Relaxed structures: R-3m GaGeTe(0001) on R-3 ScCl3(0001)

7 cells of GaGeTe(0001) on 3 of ScCl3(0001), with [5-4-10] along [10-10]; the film is strained by +2.5% and +2.5% in the plane and −1.4% along its normal. The learned potential PET-MAD placed the film on the substrate, for up to three pairs of terminations. DFT then relaxed up to 6 Å on each side of the interface, with the rest of the substrate held and the rest of the film rigid, and the same atoms of each slab alone.

The interface (72 Cl, 28 Ga, 28 Ge, 24 Sc and 28 Te atoms), relaxed in r2SCAN+rVV10:
180
Lattice="0 10.9953 0 -9.5222 -5.4976 0 0 0 57.6" pbc="T T F"
Cl -8.39 -3.798 6.989
Cl -5.442 -1.831 6.989
Cl -8.389 0.133 6.989
Cl -2.041 0.133 6.989
Cl -5.216 1.699 6.989
Cl -8.616 3.667 6.989
Cl -2.268 3.666 6.989
Cl -5.215 5.631 6.989
Cl -2.042 7.197 6.989
Sc -6.352 -3.663 8.407
Sc -6.351 0.001 8.406
Sc -0.003 0.001 8.406
Sc -3.178 1.834 8.407
Sc -3.177 5.499 8.406
Sc -0.004 7.332 8.407
Cl -7.266 -1.836 9.818
Cl -4.305 0.128 9.817
Cl -7.483 1.708 9.82
Cl -1.135 1.708 9.82
Cl -4.091 3.662 9.818
Cl -7.479 5.625 9.817
Cl -1.131 5.625 9.817
Cl -4.309 7.205 9.82
Cl -0.917 9.159 9.818
Cl -8.602 -3.663 12.888
Cl -5.22 -1.714 12.888
Cl -8.397 -0.12 12.888
Cl -2.049 -0.12 12.888
Cl -5.428 1.835 12.888
Cl -8.394 3.783 12.888
Cl -2.046 3.783 12.888
Cl -5.223 5.378 12.888
Cl -2.254 7.332 12.888
Sc -3.174 -1.832 14.303
Sc -6.348 0 14.302
Sc 0 0 14.302
Sc -6.348 3.665 14.303
Sc 0 3.665 14.303
Sc -3.174 5.498 14.302
Cl -7.473 -1.712 15.716
Cl -4.303 -0.118 15.716
Cl -7.269 1.831 15.716
Cl -0.92 1.831 15.716
Cl -4.299 3.785 15.716
Cl -7.477 5.379 15.716
Cl -1.129 5.379 15.716
Cl -4.094 7.328 15.716
Cl -1.125 9.283 15.716
Cl -8.394 -3.547 18.758
Cl -5.223 -1.953 18.758
Cl -8.602 0.002 18.758
Cl -2.254 0.002 18.758
Cl -5.22 1.951 18.758
Cl -8.397 3.545 18.758
Cl -2.049 3.545 18.758
Cl -5.428 5.5 18.758
Cl -2.046 7.448 18.758
Sc -6.348 -3.665 20.172
Sc -3.174 -1.832 20.171
Sc -3.174 1.833 20.172
Sc -6.348 3.665 20.171
Sc 0 3.665 20.171
Sc 0 7.33 20.172
Cl -7.477 -1.951 21.585
Cl -4.094 -0.002 21.585
Cl -7.473 1.953 21.585
Cl -1.125 1.953 21.585
Cl -4.303 3.547 21.585
Cl -7.269 5.496 21.585
Cl -0.92 5.496 21.585
Cl -4.299 7.45 21.585
Cl -1.129 9.044 21.585
Cl -5.432 -1.83 24.634
Cl -8.356 0.112 24.634
Cl -5.212 1.679 24.64
Cl -2.244 3.622 24.589
Cl -5.232 5.62 24.586
Cl -2.005 7.209 24.585
Cl -8.405 -3.794 24.67
Cl -2.026 0.086 24.673
Cl -8.571 3.669 24.67
Sc -9.504 1.81 26.038
Sc -3.166 1.822 26.046
Sc -3.161 5.486 25.955
Sc -6.33 7.322 26.039
Sc -6.332 -0.015 26.075
Sc -9.507 5.483 26.098
Cl -4.118 3.689 27.378
Cl -1.124 5.552 27.369
Cl -4.236 7.221 27.366
Cl -7.211 -1.858 27.494
Cl -4.299 0.149 27.498
Cl -7.494 1.658 27.5
Cl -1.154 1.678 27.504
Cl -7.454 5.648 27.499
Cl -0.865 9.119 27.497
Te -8.976 -3.24 30.991
Te -2.183 -0.882 30.992
Te -6.261 -0.1 30.998
Te -3.53 3.035 31.014
Te -7.62 3.825 30.988
Te -0.816 6.192 31.018
Te -4.907 6.963 31.018
Ga -4.447 -1.667 32.209
Ga -8.524 -0.887 32.209
Ga -1.717 1.467 32.211
Ga -5.81 2.256 32.207
Ga -3.085 5.396 32.214
Ga -7.176 6.178 32.211
Ga -0.365 8.551 32.209
Ge -4.446 -1.669 34.639
Ge -8.526 -0.885 34.639
Ge -1.723 1.471 34.639
Ge -5.807 2.257 34.638
Ge -3.085 5.398 34.642
Ge -7.169 6.183 34.639
Ge -0.365 8.543 34.639
Ge -6.716 -2.451 35.396
Ge -3.996 0.69 35.396
Ge -8.077 1.475 35.396
Ge -1.275 3.832 35.396
Ge -5.356 4.617 35.396
Ge -9.437 5.402 35.396
Ge -2.636 7.758 35.396
Ga -6.716 -2.454 37.827
Ga -3.996 0.688 37.827
Ga -8.077 1.473 37.827
Ga -1.275 3.829 37.827
Ga -5.356 4.615 37.827
Ga -9.437 5.4 37.827
Ga -2.636 7.756 37.827
Te -8.984 -3.239 39.041
Te -2.183 -0.883 39.041
Te -6.263 -0.098 39.041
Te -3.543 3.044 39.041
Te -7.624 3.829 39.041
Te -0.822 6.185 39.041
Te -4.903 6.97 39.041
Te -6.718 -2.449 42.57
Te -3.998 0.693 42.57
Te -8.078 1.478 42.57
Te -1.277 3.834 42.57
Te -5.358 4.62 42.57
Te -9.439 5.405 42.57
Te -2.637 7.761 42.57
Ga -8.985 -3.235 43.784
Ga -2.183 -0.879 43.784
Ga -6.264 -0.093 43.784
Ga -3.543 3.048 43.784
Ga -7.624 3.834 43.784
Ga -0.823 6.19 43.784
Ga -4.904 6.975 43.784
Ge -8.984 -3.236 46.215
Ge -2.182 -0.88 46.215
Ge -6.263 -0.095 46.215
Ge -3.543 3.047 46.215
Ge -7.624 3.832 46.215
Ge -0.822 6.188 46.215
Ge -4.903 6.974 46.215
Ge -4.448 -1.666 46.983
Ge -8.529 -0.881 46.983
Ge -1.728 1.475 46.983
Ge -5.809 2.26 46.983
Ge -3.088 5.402 46.983
Ge -7.169 6.187 46.983
Ge -0.367 8.543 46.983
Ga -4.446 -1.667 49.411
Ga -8.527 -0.882 49.411
Ga -1.726 1.474 49.411
Ga -5.806 2.26 49.411
Ga -3.086 5.401 49.411
Ga -7.167 6.187 49.411
Ga -0.365 8.543 49.411
Te -6.712 -2.453 50.616
Te -3.992 0.688 50.616
Te -8.073 1.474 50.616
Te -1.271 3.83 50.616
Te -5.352 4.615 50.616
Te -9.433 5.4 50.616
Te -2.631 7.756 50.616

The strained slab of R-3m GaGeTe(0001) alone (28 Ga, 28 Ge and 28 Te atoms), relaxed in r2SCAN+rVV10:
84
Lattice="0 10.9953 0 -9.5222 -5.4976 0 0 0 33.6" pbc="T T F"
Te -8.976 -3.246 6.993
Te -2.175 -0.89 6.992
Te -6.255 -0.105 6.993
Te -3.535 3.037 6.992
Te -7.617 3.822 6.992
Te -0.815 6.178 6.993
Te -4.896 6.963 6.992
Ga -4.442 -1.675 8.203
Ga -8.523 -0.89 8.203
Ga -1.722 1.466 8.203
Ga -5.803 2.253 8.203
Ga -3.082 5.393 8.203
Ga -7.163 6.179 8.203
Ga -0.362 8.535 8.203
Ge -4.442 -1.675 10.634
Ge -8.523 -0.889 10.634
Ge -1.722 1.466 10.634
Ge -5.803 2.252 10.633
Ge -3.082 5.394 10.633
Ge -7.163 6.179 10.634
Ge -0.361 8.535 10.634
Ge -6.712 -2.458 11.392
Ge -3.992 0.684 11.392
Ge -8.072 1.469 11.392
Ge -1.271 3.825 11.392
Ge -5.352 4.611 11.392
Ge -9.433 5.396 11.392
Ge -2.631 7.752 11.392
Ga -6.712 -2.46 13.823
Ga -3.992 0.682 13.823
Ga -8.072 1.467 13.823
Ga -1.271 3.823 13.823
Ga -5.352 4.609 13.823
Ga -9.433 5.394 13.823
Ga -2.631 7.75 13.823
Te -8.98 -3.245 15.038
Te -2.178 -0.889 15.038
Te -6.259 -0.104 15.038
Te -3.539 3.038 15.038
Te -7.62 3.823 15.038
Te -0.818 6.179 15.038
Te -4.899 6.965 15.038
Te -6.714 -2.455 18.567
Te -3.993 0.687 18.567
Te -8.074 1.472 18.567
Te -1.272 3.828 18.567
Te -5.353 4.614 18.567
Te -9.434 5.399 18.567
Te -2.633 7.755 18.567
Ga -8.98 -3.241 19.78
Ga -2.179 -0.885 19.78
Ga -6.26 -0.099 19.78
Ga -3.539 3.042 19.78
Ga -7.62 3.828 19.78
Ga -0.818 6.184 19.78
Ga -4.899 6.969 19.78
Ge -8.98 -3.242 22.211
Ge -2.178 -0.886 22.211
Ge -6.259 -0.101 22.211
Ge -3.538 3.041 22.211
Ge -7.619 3.826 22.211
Ge -0.818 6.182 22.211
Ge -4.899 6.968 22.211
Ge -4.444 -1.672 22.979
Ge -8.525 -0.887 22.979
Ge -1.723 1.469 22.979
Ge -5.804 2.254 22.979
Ge -3.084 5.396 22.979
Ge -7.165 6.181 22.979
Ge -0.363 8.537 22.979
Ga -4.442 -1.673 25.408
Ga -8.523 -0.888 25.408
Ga -1.721 1.468 25.408
Ga -5.802 2.254 25.408
Ga -3.082 5.395 25.408
Ga -7.162 6.181 25.408
Ga -0.361 8.537 25.408
Te -6.708 -2.459 26.613
Te -3.987 0.682 26.613
Te -8.068 1.468 26.613
Te -1.267 3.824 26.613
Te -5.348 4.609 26.613
Te -9.429 5.394 26.613
Te -2.627 7.75 26.613
